Relaxed structures from a DFT study of an adlayer of CO on Al-terminated RuAl(100)

They can include metastable forms and reference structures, such as a clean host or a free molecule. Learned potentials proposed many of the starting structures, and made any amorphous part.

A slab (Al48C18O18Ru36), relaxed in rev-vdW-DF2 with the first 48 atoms held:
120
Lattice="10.7907 0 0 -4.1503 9.9606 0 0 0 25" pbc="T T F"
Al 0 0 6
Al 4.15 0.83 6
Al 8.3 1.66 6
Al 1.66 2.49 6
Al 5.81 3.32 6
Al -0.83 4.15 6
Al 3.32 4.98 6
Al 7.471 5.81 6
Al 0.83 6.64 6
Al 4.98 7.471 6
Al -1.66 8.3 6
Al 2.49 9.131 6
Ru 2.075 0.415 7.496
Ru 6.225 1.245 7.496
Ru -0.415 2.075 7.496
Ru 3.735 2.905 7.496
Ru 7.886 3.735 7.496
Ru 1.245 4.565 7.496
Ru 5.395 5.395 7.496
Ru -1.245 6.225 7.496
Ru 2.905 7.056 7.496
Ru 7.055 7.886 7.496
Ru 0.415 8.716 7.496
Ru 4.565 9.546 7.496
Al 0 0 8.993
Al 4.15 0.83 8.993
Al 8.3 1.66 8.993
Al 1.66 2.49 8.993
Al 5.81 3.32 8.993
Al -0.83 4.15 8.993
Al 3.32 4.98 8.993
Al 7.471 5.81 8.993
Al 0.83 6.64 8.993
Al 4.98 7.471 8.993
Al -1.66 8.3 8.993
Al 2.49 9.131 8.993
Ru 2.075 0.415 10.489
Ru 6.225 1.245 10.489
Ru -0.415 2.075 10.489
Ru 3.735 2.905 10.489
Ru 7.886 3.735 10.489
Ru 1.245 4.565 10.489
Ru 5.395 5.395 10.489
Ru -1.245 6.225 10.489
Ru 2.905 7.056 10.489
Ru 7.055 7.886 10.489
Ru 0.415 8.716 10.489
Ru 4.565 9.546 10.489
Al 1.667 2.498 11.898
Al 3.321 4.959 11.896
Al 0.788 6.664 11.943
Al 5 7.493 11.934
Al 6.63 9.934 11.939
Al 4.169 0.799 11.958
Al 8.29 1.643 11.971
Al 5.834 3.3 11.953
Al -0.855 4.173 11.952
Al 7.479 5.814 11.967
Al -1.64 8.296 11.978
Al 2.497 9.155 11.967
Ru 2.044 0.44 13.437
Ru -0.373 2.082 13.402
Ru 3.719 2.897 13.41
Ru 1.244 4.578 13.418
Ru 5.381 5.38 13.428
Ru 2.893 7.019 13.357
Ru 4.615 9.535 13.534
Ru 0.451 8.711 13.591
Ru 6.244 1.235 13.826
Ru -1.29 6.198 13.761
Ru 7.049 7.907 13.786
Ru 7.87 3.734 13.871
Al 1.718 2.543 14.782
Al 3.26 4.991 14.77
Al 4.782 7.303 14.811
Al 3.956 0.861 14.872
Al 8.56 1.593 14.882
Al 5.48 3.436 14.902
Al -0.575 3.989 14.883
Al 0.993 6.585 14.869
Al -1.578 8.497 14.879
Al 2.664 8.908 14.885
Al 0.077 0.27 15.007
Al 7.133 5.769 15.009
C 6.299 1.198 15.693
C 7.825 3.572 15.742
C -1.387 6.238 15.655
C 7.143 8.04 15.658
C 4.806 9.463 15.81
C 0.589 8.591 15.863
O 4.585 8.226 16.357
O 1.803 8.66 16.449
C 8.859 0.69 16.666
C 2.034 3.044 16.697
C 3.537 5.622 16.67
C -0.643 8.414 16.653
O -1.623 5.929 16.793
C 3.764 0.954 16.894
O 6.264 1.228 16.874
C 5.124 3.436 16.931
C -0.584 3.548 16.895
O 7.659 3.53 16.925
C 1.062 6.223 16.895
O 7.204 8.08 16.85
C 0.688 0.564 16.991
C 6.744 5.801 17.13
O 3.74 5.979 17.745
O 2.166 3.314 17.815
O 8.775 0.774 17.879
O -0.784 8.28 17.858
O 3.62 0.946 18.028
O -0.566 3.315 18.011
O 4.892 3.481 18.049
O 0.926 6.093 18.02
O 0.788 0.731 18.115
O 6.485 5.798 18.233
C 2.197 8.797 19.534
O 1.864 9.859 19.75
C 5.756 8.538 19.923
O 5.441 9.161 20.816

A slab (Al48C18O18Ru36), relaxed in rev-vdW-DF2 with the first 48 atoms held:
120
Lattice="10.7907 0 0 -4.1503 9.9606 0 0 0 25" pbc="T T F"
Al 0 0 6
Al 4.15 0.83 6
Al 8.3 1.66 6
Al 1.66 2.49 6
Al 5.81 3.32 6
Al -0.83 4.15 6
Al 3.32 4.98 6
Al 7.471 5.81 6
Al 0.83 6.64 6
Al 4.98 7.471 6
Al -1.66 8.3 6
Al 2.49 9.131 6
Ru 2.075 0.415 7.496
Ru 6.225 1.245 7.496
Ru -0.415 2.075 7.496
Ru 3.735 2.905 7.496
Ru 7.886 3.735 7.496
Ru 1.245 4.565 7.496
Ru 5.395 5.395 7.496
Ru -1.245 6.225 7.496
Ru 2.905 7.056 7.496
Ru 7.055 7.886 7.496
Ru 0.415 8.716 7.496
Ru 4.565 9.546 7.496
Al 0 0 8.993
Al 4.15 0.83 8.993
Al 8.3 1.66 8.993
Al 1.66 2.49 8.993
Al 5.81 3.32 8.993
Al -0.83 4.15 8.993
Al 3.32 4.98 8.993
Al 7.471 5.81 8.993
Al 0.83 6.64 8.993
Al 4.98 7.471 8.993
Al -1.66 8.3 8.993
Al 2.49 9.131 8.993
Ru 2.075 0.415 10.489
Ru 6.225 1.245 10.489
Ru -0.415 2.075 10.489
Ru 3.735 2.905 10.489
Ru 7.886 3.735 10.489
Ru 1.245 4.565 10.489
Ru 5.395 5.395 10.489
Ru -1.245 6.225 10.489
Ru 2.905 7.056 10.489
Ru 7.055 7.886 10.489
Ru 0.415 8.716 10.489
Ru 4.565 9.546 10.489
Al 1.68 2.469 11.923
Al 3.33 4.96 11.89
Al 0.767 6.649 11.943
Al 4.982 7.505 11.941
Al -4.137 9.957 11.942
Al 4.176 0.82 11.971
Al 8.276 1.662 11.976
Al 5.845 3.319 11.97
Al -0.86 4.19 11.96
Al 7.479 5.795 11.963
Al -1.661 8.272 11.971
Al 2.509 9.162 11.967
Ru -0.395 2.106 13.402
Ru 1.277 4.548 13.405
Ru 2.85 7.009 13.367
Ru 2.096 0.388 13.467
Ru 3.744 2.921 13.451
Ru 5.337 5.426 13.456
Ru 4.644 9.588 13.508
Ru 7.936 3.714 13.619
Ru -1.283 6.24 13.638
Ru 6.966 7.912 13.77
Ru 0.438 8.734 13.839
Ru 6.258 1.245 13.914
Al 1.641 2.503 14.801
Al 3.281 4.951 14.811
Al 7.302 5.694 14.756
Al 0.942 6.455 14.85
Al 2.686 8.918 14.808
Al 0.135 0.27 14.931
Al 3.916 1.058 14.939
Al 5.691 3.486 14.872
Al -0.582 4.101 14.884
Al 4.681 7.35 14.886
Al -1.715 8.41 14.935
Al 8.557 1.674 15.025
C 6.772 7.785 15.639
C 0.523 8.826 15.702
C 4.731 9.651 15.716
C 6.368 1.118 15.774
C 8.275 3.898 15.791
C -1.671 6.223 15.768
O 3.877 8.56 16.198
O -1.509 7.371 16.427
O 8.251 2.765 16.488
C 8.48 5.151 16.615
C 9.787 0.207 16.684
C 1.163 1.748 16.682
C 3.106 4.57 16.774
O 6.59 7.578 16.797
O 6.448 0.957 16.942
C 5.82 3.762 16.904
C -0.055 4.031 16.896
C 1.138 6.515 16.886
O 0.574 8.984 16.879
C 3.875 1.396 16.981
O 1.143 1.593 17.83
O 8.291 5.249 17.831
O 9.855 0.148 17.891
O 2.982 4.32 17.89
O 5.805 3.976 18.021
O 0.009 4.069 18.037
O 1.316 6.562 18.012
O 3.827 1.658 18.087
C -2.11 8.815 18.904
C 4.669 6.894 18.97
C 8.072 2.271 19.712
O -2.374 8.183 19.806
O 5.159 7.372 19.872
C 1.396 9.605 19.987
O 9.102 2.527 20.109
O 2.253 8.887 20.177

A slab (Al48C18O18Ru36), relaxed in rev-vdW-DF2 with the first 48 atoms held:
120
Lattice="10.7907 0 0 -4.1503 9.9606 0 0 0 25" pbc="T T F"
Al 0 0 6
Al 4.15 0.83 6
Al 8.3 1.66 6
Al 1.66 2.49 6
Al 5.81 3.32 6
Al -0.83 4.15 6
Al 3.32 4.98 6
Al 7.471 5.81 6
Al 0.83 6.64 6
Al 4.98 7.471 6
Al -1.66 8.3 6
Al 2.49 9.131 6
Ru 2.075 0.415 7.496
Ru 6.225 1.245 7.496
Ru -0.415 2.075 7.496
Ru 3.735 2.905 7.496
Ru 7.886 3.735 7.496
Ru 1.245 4.565 7.496
Ru 5.395 5.395 7.496
Ru -1.245 6.225 7.496
Ru 2.905 7.056 7.496
Ru 7.055 7.886 7.496
Ru 0.415 8.716 7.496
Ru 4.565 9.546 7.496
Al 0 0 8.993
Al 4.15 0.83 8.993
Al 8.3 1.66 8.993
Al 1.66 2.49 8.993
Al 5.81 3.32 8.993
Al -0.83 4.15 8.993
Al 3.32 4.98 8.993
Al 7.471 5.81 8.993
Al 0.83 6.64 8.993
Al 4.98 7.471 8.993
Al -1.66 8.3 8.993
Al 2.49 9.131 8.993
Ru 2.075 0.415 10.489
Ru 6.225 1.245 10.489
Ru -0.415 2.075 10.489
Ru 3.735 2.905 10.489
Ru 7.886 3.735 10.489
Ru 1.245 4.565 10.489
Ru 5.395 5.395 10.489
Ru -1.245 6.225 10.489
Ru 2.905 7.056 10.489
Ru 7.055 7.886 10.489
Ru 0.415 8.716 10.489
Ru 4.565 9.546 10.489
Al 8.273 1.638 11.949
Al 1.669 2.484 11.881
Al 5.838 3.299 11.935
Al -0.863 4.189 11.941
Al 3.321 4.997 11.889
Al 0.795 6.671 11.947
Al 4.986 7.478 11.921
Al 6.636 9.94 11.929
Al 4.164 0.816 11.951
Al 7.486 5.821 11.963
Al -1.645 8.29 11.964
Al 2.49 9.142 11.967
Ru -0.415 2.104 13.337
Ru 2.086 0.42 13.399
Ru 3.734 2.931 13.387
Ru 1.235 4.595 13.391
Ru 5.404 5.372 13.426
Ru 2.862 7.046 13.423
Ru 4.584 9.506 13.492
Ru 7.115 7.926 13.746
Ru 6.24 1.218 13.86
Ru 7.888 3.734 13.887
Ru 0.399 8.751 13.907
Ru -1.277 6.265 14.009
Al 1.658 2.575 14.686
Al 3.285 4.957 14.773
Al 4.831 7.26 14.756
Al -0.046 0.216 14.863
Al 8.565 1.576 14.867
Al 5.527 3.454 14.896
Al -0.547 3.982 14.881
Al 1.071 6.472 14.936
Al 3.891 1.099 14.952
Al 7.157 5.775 15.02
Al 2.759 8.899 15.047
Al -1.718 8.762 15.318
C 7.059 8.075 15.608
C 1.698 0.587 15.71
C 6.336 1.208 15.726
C 0.485 8.83 15.75
C 7.964 3.584 15.761
C -1.319 6.194 15.85
C 4.789 9.365 15.787
O 1.758 1.837 16.356
O 4.719 8.066 16.35
C 9.052 0.621 16.591
C 2.982 4.544 16.722
O 7.04 8.013 16.813
O 6.334 1.225 16.912
O 8.05 3.533 16.949
C -0.184 3.648 16.906
C 5.368 3.568 16.907
O 0.557 8.895 16.947
C 3.669 1.361 16.99
O -1.389 6.081 17.038
C 1.215 6.372 16.957
C 2.875 8.69 17.138
C 6.898 5.831 17.155
C -1.686 8.607 17.494
O 9.24 0.765 17.794
O 2.777 4.199 17.806
O 0.063 3.449 17.997
O 3.678 1.358 18.137
O 5.323 3.591 18.051
O 1.229 6.343 18.103
O 6.705 5.804 18.274
O 3.002 8.732 18.272
O -1.782 8.863 18.601
C 3.982 6.219 19.962
C 6.135 9.021 20.05
O 10.394 0 20.676
O 3.848 6.404 21.072

A slab (Al48C18O18Ru36), relaxed in rev-vdW-DF2 with the first 48 atoms held:
120
Lattice="10.7907 0 0 -4.1503 9.9606 0 0 0 25" pbc="T T F"
Al 0 0 6
Al 4.15 0.83 6
Al 8.3 1.66 6
Al 1.66 2.49 6
Al 5.81 3.32 6
Al -0.83 4.15 6
Al 3.32 4.98 6
Al 7.471 5.81 6
Al 0.83 6.64 6
Al 4.98 7.471 6
Al -1.66 8.3 6
Al 2.49 9.131 6
Ru 2.075 0.415 7.496
Ru 6.225 1.245 7.496
Ru -0.415 2.075 7.496
Ru 3.735 2.905 7.496
Ru 7.886 3.735 7.496
Ru 1.245 4.565 7.496
Ru 5.395 5.395 7.496
Ru -1.245 6.225 7.496
Ru 2.905 7.056 7.496
Ru 7.055 7.886 7.496
Ru 0.415 8.716 7.496
Ru 4.565 9.546 7.496
Al 0 0 8.993
Al 4.15 0.83 8.993
Al 8.3 1.66 8.993
Al 1.66 2.49 8.993
Al 5.81 3.32 8.993
Al -0.83 4.15 8.993
Al 3.32 4.98 8.993
Al 7.471 5.81 8.993
Al 0.83 6.64 8.993
Al 4.98 7.471 8.993
Al -1.66 8.3 8.993
Al 2.49 9.131 8.993
Ru 2.075 0.415 10.489
Ru 6.225 1.245 10.489
Ru -0.415 2.075 10.489
Ru 3.735 2.905 10.489
Ru 7.886 3.735 10.489
Ru 1.245 4.565 10.489
Ru 5.395 5.395 10.489
Ru -1.245 6.225 10.489
Ru 2.905 7.056 10.489
Ru 7.055 7.886 10.489
Ru 0.415 8.716 10.489
Ru 4.565 9.546 10.489
Al 8.286 1.728 11.946
Al 1.67 2.473 11.886
Al 3.354 4.971 11.906
Al 2.455 9.111 11.938
Al -4.116 9.95 11.937
Al 4.165 0.797 11.95
Al 5.844 3.333 11.972
Al -0.882 4.186 11.958
Al 7.478 5.816 12.021
Al 0.79 6.663 11.969
Al 4.998 7.434 11.962
Al -1.659 8.283 11.97
Ru 4.551 9.595 13.265
Ru -0.374 2.092 13.431
Ru 3.747 2.868 13.402
Ru 1.239 4.54 13.353
Ru 2.921 6.987 13.422
Ru 2.041 0.425 13.469
Ru 5.393 5.403 13.54
Ru -1.292 6.268 13.724
Ru 0.484 8.7 13.743
Ru 6.265 1.209 13.936
Ru 7.875 3.679 13.907
Ru 6.739 8.05 14.222
Al 1.721 2.6 14.779
Al 3.211 4.884 14.77
Al -1.704 8.456 14.832
Al 2.875 8.893 14.844
Al 3.901 0.945 14.905
Al 8.658 1.461 14.934
Al 5.498 3.444 14.939
Al -0.62 4.082 14.858
Al 1.006 6.367 14.922
Al 7.367 5.814 15.02
Al 0.262 0.432 15.191
C 5.161 9.351 15.165
Al 4.658 6.979 15.323
C 0.824 8.642 15.566
C 6.261 1.134 15.78
C 7.766 3.591 15.771
C -1.209 6.621 16.14
C 6.944 7.939 16.075
O 4.254 8.666 16.101
O -1.402 7.969 16.511
C 2.643 5.45 16.642
O 1.362 8.607 16.644
C 2.054 2.809 16.739
C 0.141 6.266 16.814
C 3.691 0.675 16.912
C 5.048 3.438 16.931
O 7.607 3.383 16.936
C -0.482 3.694 16.851
C -2.447 5.939 16.852
O 6.264 1.079 16.966
C 8.748 1.182 16.998
C 0.682 0.576 17.197
O 6.795 8.166 17.224
C 5.12 6.42 17.371
O 2.63 5.591 17.798
O 2.202 2.955 17.879
O 3.598 0.537 18.042
O -0.472 3.535 17.988
O 4.797 3.464 18.046
O 8.289 5.705 18.019
O 0.274 6.266 18.002
O 8.852 0.946 18.109
O 0.777 0.7 18.327
O 5.335 6.12 18.443
C 2.851 8.472 19.36
O 1.971 9.014 19.825
C -1.788 8.08 19.981
O -1.041 7.61 20.693

A slab (Al48C18O18Ru36), relaxed in rev-vdW-DF2 with the first 48 atoms held:
120
Lattice="10.7907 0 0 -4.1503 9.9606 0 0 0 25" pbc="T T F"
Al 0 0 6
Al 4.15 0.83 6
Al 8.3 1.66 6
Al 1.66 2.49 6
Al 5.81 3.32 6
Al -0.83 4.15 6
Al 3.32 4.98 6
Al 7.471 5.81 6
Al 0.83 6.64 6
Al 4.98 7.471 6
Al -1.66 8.3 6
Al 2.49 9.131 6
Ru 2.075 0.415 7.496
Ru 6.225 1.245 7.496
Ru -0.415 2.075 7.496
Ru 3.735 2.905 7.496
Ru 7.886 3.735 7.496
Ru 1.245 4.565 7.496
Ru 5.395 5.395 7.496
Ru -1.245 6.225 7.496
Ru 2.905 7.056 7.496
Ru 7.055 7.886 7.496
Ru 0.415 8.716 7.496
Ru 4.565 9.546 7.496
Al 0 0 8.993
Al 4.15 0.83 8.993
Al 8.3 1.66 8.993
Al 1.66 2.49 8.993
Al 5.81 3.32 8.993
Al -0.83 4.15 8.993
Al 3.32 4.98 8.993
Al 7.471 5.81 8.993
Al 0.83 6.64 8.993
Al 4.98 7.471 8.993
Al -1.66 8.3 8.993
Al 2.49 9.131 8.993
Ru 2.075 0.415 10.489
Ru 6.225 1.245 10.489
Ru -0.415 2.075 10.489
Ru 3.735 2.905 10.489
Ru 7.886 3.735 10.489
Ru 1.245 4.565 10.489
Ru 5.395 5.395 10.489
Ru -1.245 6.225 10.489
Ru 2.905 7.056 10.489
Ru 7.055 7.886 10.489
Ru 0.415 8.716 10.489
Ru 4.565 9.546 10.489
Al 4.176 0.819 11.947
Al 8.284 1.676 11.949
Al 1.664 2.479 11.896
Al -0.852 4.159 11.949
Al 3.317 5.002 11.927
Al 4.968 7.467 11.918
Al -1.63 8.287 11.95
Al -4.139 9.956 11.906
Al 5.823 3.332 11.958
Al 7.466 5.788 11.957
Al 0.826 6.652 11.964
Al 2.481 9.125 11.966
Ru 2.098 0.411 13.416
Ru -0.393 2.054 13.407
Ru 3.72 2.911 13.407
Ru 1.25 4.541 13.416
Ru 7.073 7.887 13.396
Ru 4.587 9.547 13.424
Ru 5.343 5.428 13.459
Ru 2.916 7.066 13.639
Ru 6.216 1.264 13.74
Ru 7.874 3.745 13.802
Ru -1.285 6.206 13.916
Ru 0.449 8.678 13.943
Al 0.052 0.03 14.816
Al 1.67 2.458 14.785
Al 5.155 7.629 14.834
Al 3.905 0.985 14.9
Al 8.55 1.508 14.893
Al 5.56 3.473 14.913
Al -0.583 3.912 14.904
Al 3.278 4.798 14.916
Al 7.158 5.966 14.927
Al -1.928 8.485 14.905
Al 0.947 6.304 14.977
Al 2.774 9.164 14.991
C 6.23 1.414 15.623
C 3.101 6.801 15.555
C 7.828 3.66 15.672
C -1.366 6.168 15.756
C 0.423 8.572 15.781
C 1.99 2.876 16.747
O 3.093 7.21 16.715
C -0.16 0.711 16.772
C 9.059 1.246 16.845
O 6.216 1.301 16.81
C 5.393 8.123 16.815
C 3.72 0.93 16.946
C 5.095 3.646 16.893
C -0.517 3.691 16.943
O 7.827 3.708 16.86
C 3.979 4.802 16.913
O -1.394 6.125 16.949
C -2.298 8.527 16.899
C 6.875 5.95 16.982
O 0.389 8.408 16.963
C 1.064 6.006 17.073
C 2.789 9.21 17.143
O 0.504 0.851 17.762
O 8.609 1.374 17.945
O 2.105 3.075 17.878
O 3.822 5.382 17.942
O 5.485 8.325 17.943
O 5.391 3.219 17.973
O -2.458 8.553 18.03
O 3.608 0.866 18.079
O -0.469 3.57 18.077
O 6.699 5.957 18.109
O 1.173 5.776 18.179
O 2.823 9.21 18.283
C 0.089 8.251 20.264
O 0.181 8.883 21.2

A slab (Al48C18O18Ru36), relaxed in rev-vdW-DF2 with the first 48 atoms held:
120
Lattice="10.7907 0 0 -4.1503 9.9606 0 0 0 25" pbc="T T F"
Al 0 0 6
Al 4.15 0.83 6
Al 8.3 1.66 6
Al 1.66 2.49 6
Al 5.81 3.32 6
Al -0.83 4.15 6
Al 3.32 4.98 6
Al 7.471 5.81 6
Al 0.83 6.64 6
Al 4.98 7.471 6
Al -1.66 8.3 6
Al 2.49 9.131 6
Ru 2.075 0.415 7.496
Ru 6.225 1.245 7.496
Ru -0.415 2.075 7.496
Ru 3.735 2.905 7.496
Ru 7.886 3.735 7.496
Ru 1.245 4.565 7.496
Ru 5.395 5.395 7.496
Ru -1.245 6.225 7.496
Ru 2.905 7.056 7.496
Ru 7.055 7.886 7.496
Ru 0.415 8.716 7.496
Ru 4.565 9.546 7.496
Al 0 0 8.993
Al 4.15 0.83 8.993
Al 8.3 1.66 8.993
Al 1.66 2.49 8.993
Al 5.81 3.32 8.993
Al -0.83 4.15 8.993
Al 3.32 4.98 8.993
Al 7.471 5.81 8.993
Al 0.83 6.64 8.993
Al 4.98 7.471 8.993
Al -1.66 8.3 8.993
Al 2.49 9.131 8.993
Ru 2.075 0.415 10.489
Ru 6.225 1.245 10.489
Ru -0.415 2.075 10.489
Ru 3.735 2.905 10.489
Ru 7.886 3.735 10.489
Ru 1.245 4.565 10.489
Ru 5.395 5.395 10.489
Ru -1.245 6.225 10.489
Ru 2.905 7.056 10.489
Ru 7.055 7.886 10.489
Ru 0.415 8.716 10.489
Ru 4.565 9.546 10.489
Al 4.147 0.797 11.911
Al 8.299 1.652 11.919
Al 1.67 2.488 11.891
Al 5.841 3.345 11.932
Al 3.302 5.013 11.925
Al 4.978 7.479 11.945
Al 6.636 9.929 11.933
Al -0.858 4.181 11.953
Al 7.469 5.829 11.971
Al 0.821 6.637 11.974
Al -1.649 8.284 11.97
Al 2.508 9.11 11.963
Ru 2.079 0.414 13.434
Ru 6.212 1.244 13.399
Ru -0.383 2.075 13.373
Ru 3.748 2.906 13.355
Ru 1.244 4.541 13.461
Ru 5.345 5.42 13.47
Ru 4.596 9.51 13.521
Ru 7.886 3.783 13.634
Ru 0.437 8.652 13.726
Ru 7.112 7.916 13.789
Ru 2.827 7.061 13.869
Ru -1.3 6.235 14.057
Al 8.327 1.665 14.699
Al 4.116 0.978 14.775
Al 1.735 2.47 14.767
Al 3.38 4.737 14.843
Al 0.008 0.299 14.931
Al 5.658 3.209 14.9
Al -0.678 3.877 14.892
Al 4.977 7.433 14.881
Al 7.118 5.671 15.028
Al 2.59 9.512 15.027
Al -1.656 8.775 15.141
Al 0.881 6.107 15.179
C 0.52 8.411 15.545
C 7.605 3.528 15.634
C 7.142 7.96 15.649
C 2.89 7.052 15.725
C 4.77 9.588 15.804
C -1.447 6.223 15.9
O 4.822 8.396 16.44
C 8.636 0.91 16.512
C 4.412 1.259 16.722
O 0.552 8.123 16.726
C 1.957 2.628 16.76
O 7.965 3.706 16.793
C 3.759 4.607 16.822
O 7.196 7.9 16.849
C 0.382 0.502 16.942
C 5.511 2.454 16.884
C -0.696 3.551 16.948
O 2.884 6.976 16.921
C 6.686 5.639 17.114
O -1.527 6.176 17.089
C 2.425 9.505 17.18
C 0.981 5.728 17.28
C -1.519 8.932 17.42
O 8.567 1.121 17.716
O 3.994 0.788 17.765
O 2.031 2.68 17.908
O 5.995 2.683 17.948
O 3.897 4.591 17.962
O 0.284 0.593 18.078
O -0.559 3.306 18.055
O 6.334 5.596 18.193
O 2.355 9.544 18.308
O 1.053 5.524 18.396
O -1.624 8.682 18.524
C 5.305 8.177 19.711
O 4.274 7.72 19.832

A slab (Al48C19O19Ru36), relaxed in rev-vdW-DF2 with the first 48 atoms held:
122
Lattice="10.7907 0 0 -4.1503 9.9606 0 0 0 25" pbc="T T F"
Al 0 0 6
Al 4.15 0.83 6
Al 8.3 1.66 6
Al 1.66 2.49 6
Al 5.81 3.32 6
Al -0.83 4.15 6
Al 3.32 4.98 6
Al 7.471 5.81 6
Al 0.83 6.64 6
Al 4.98 7.471 6
Al -1.66 8.3 6
Al 2.49 9.131 6
Ru 2.075 0.415 7.496
Ru 6.225 1.245 7.496
Ru -0.415 2.075 7.496
Ru 3.735 2.905 7.496
Ru 7.886 3.735 7.496
Ru 1.245 4.565 7.496
Ru 5.395 5.395 7.496
Ru -1.245 6.225 7.496
Ru 2.905 7.056 7.496
Ru 7.055 7.886 7.496
Ru 0.415 8.716 7.496
Ru 4.565 9.546 7.496
Al 0 0 8.993
Al 4.15 0.83 8.993
Al 8.3 1.66 8.993
Al 1.66 2.49 8.993
Al 5.81 3.32 8.993
Al -0.83 4.15 8.993
Al 3.32 4.98 8.993
Al 7.471 5.81 8.993
Al 0.83 6.64 8.993
Al 4.98 7.471 8.993
Al -1.66 8.3 8.993
Al 2.49 9.131 8.993
Ru 2.075 0.415 10.489
Ru 6.225 1.245 10.489
Ru -0.415 2.075 10.489
Ru 3.735 2.905 10.489
Ru 7.886 3.735 10.489
Ru 1.245 4.565 10.489
Ru 5.395 5.395 10.489
Ru -1.245 6.225 10.489
Ru 2.905 7.056 10.489
Ru 7.055 7.886 10.489
Ru 0.415 8.716 10.489
Ru 4.565 9.546 10.489
Al 1.667 2.485 11.896
Al 5.838 3.295 11.938
Al 3.319 4.992 11.914
Al 4.994 7.495 11.941
Al 6.636 9.931 11.937
Al 4.17 0.824 11.963
Al 8.272 1.649 11.968
Al -0.86 4.179 11.955
Al 7.483 5.805 11.972
Al 0.79 6.656 11.952
Al -1.653 8.294 11.976
Al 2.506 9.136 11.96
Ru -0.409 2.074 13.38
Ru 3.706 2.936 13.432
Ru 1.249 4.567 13.397
Ru 5.386 5.38 13.41
Ru 2.88 7.064 13.428
Ru 2.065 0.428 13.453
Ru 7.901 3.722 13.528
Ru 4.617 9.533 13.533
Ru 6.237 1.179 13.771
Ru -1.285 6.253 13.849
Ru 7.098 7.892 13.764
Ru 0.446 8.694 13.867
Al 1.622 2.537 14.758
Al 5.665 3.386 14.791
Al 4.956 7.239 14.819
Al -0.02 0.259 14.903
Al 3.917 1.072 14.889
Al -0.663 3.98 14.889
Al 3.359 4.864 14.935
Al 8.471 1.769 14.958
Al 7.241 5.56 15.029
Al 0.956 6.337 14.959
Al 2.731 8.974 14.974
Al -1.688 8.677 15.069
C 2.976 6.755 15.472
C 7.09 7.904 15.625
C 6.289 1.103 15.68
C -1.394 6.26 15.712
C 0.561 8.727 15.72
C 7.803 3.642 15.789
C 4.669 9.36 15.805
O 6.528 3.504 16.377
O 2.631 7.659 16.368
O 4.928 8.166 16.372
C 8.536 0.57 16.65
C 9.019 3.689 16.624
C 1.226 3.092 16.657
O 6.004 1.034 16.834
O 7.237 7.907 16.816
C 0.278 0.581 16.891
C 3.695 1.457 16.903
O -1.387 6.397 16.902
O 0.553 8.79 16.912
C 3.797 4.691 16.958
C 6.802 5.561 17.104
C 0.982 6.13 17.077
C -1.642 8.879 17.242
O 1.107 3.314 17.782
O 9.114 3.599 17.833
O 8.409 0.62 17.856
O 0.274 0.748 18.023
O 3.49 1.757 17.988
O 3.88 4.905 18.079
O 6.763 5.534 18.241
O 1.137 5.949 18.187
O -1.674 9.032 18.371
C 6.386 2.692 19.684
O 2.412 8.331 19.687
C 1.699 9.209 19.761
C 5.872 8.418 19.904
O 7.211 2.513 20.44
O 5.355 8.853 20.814
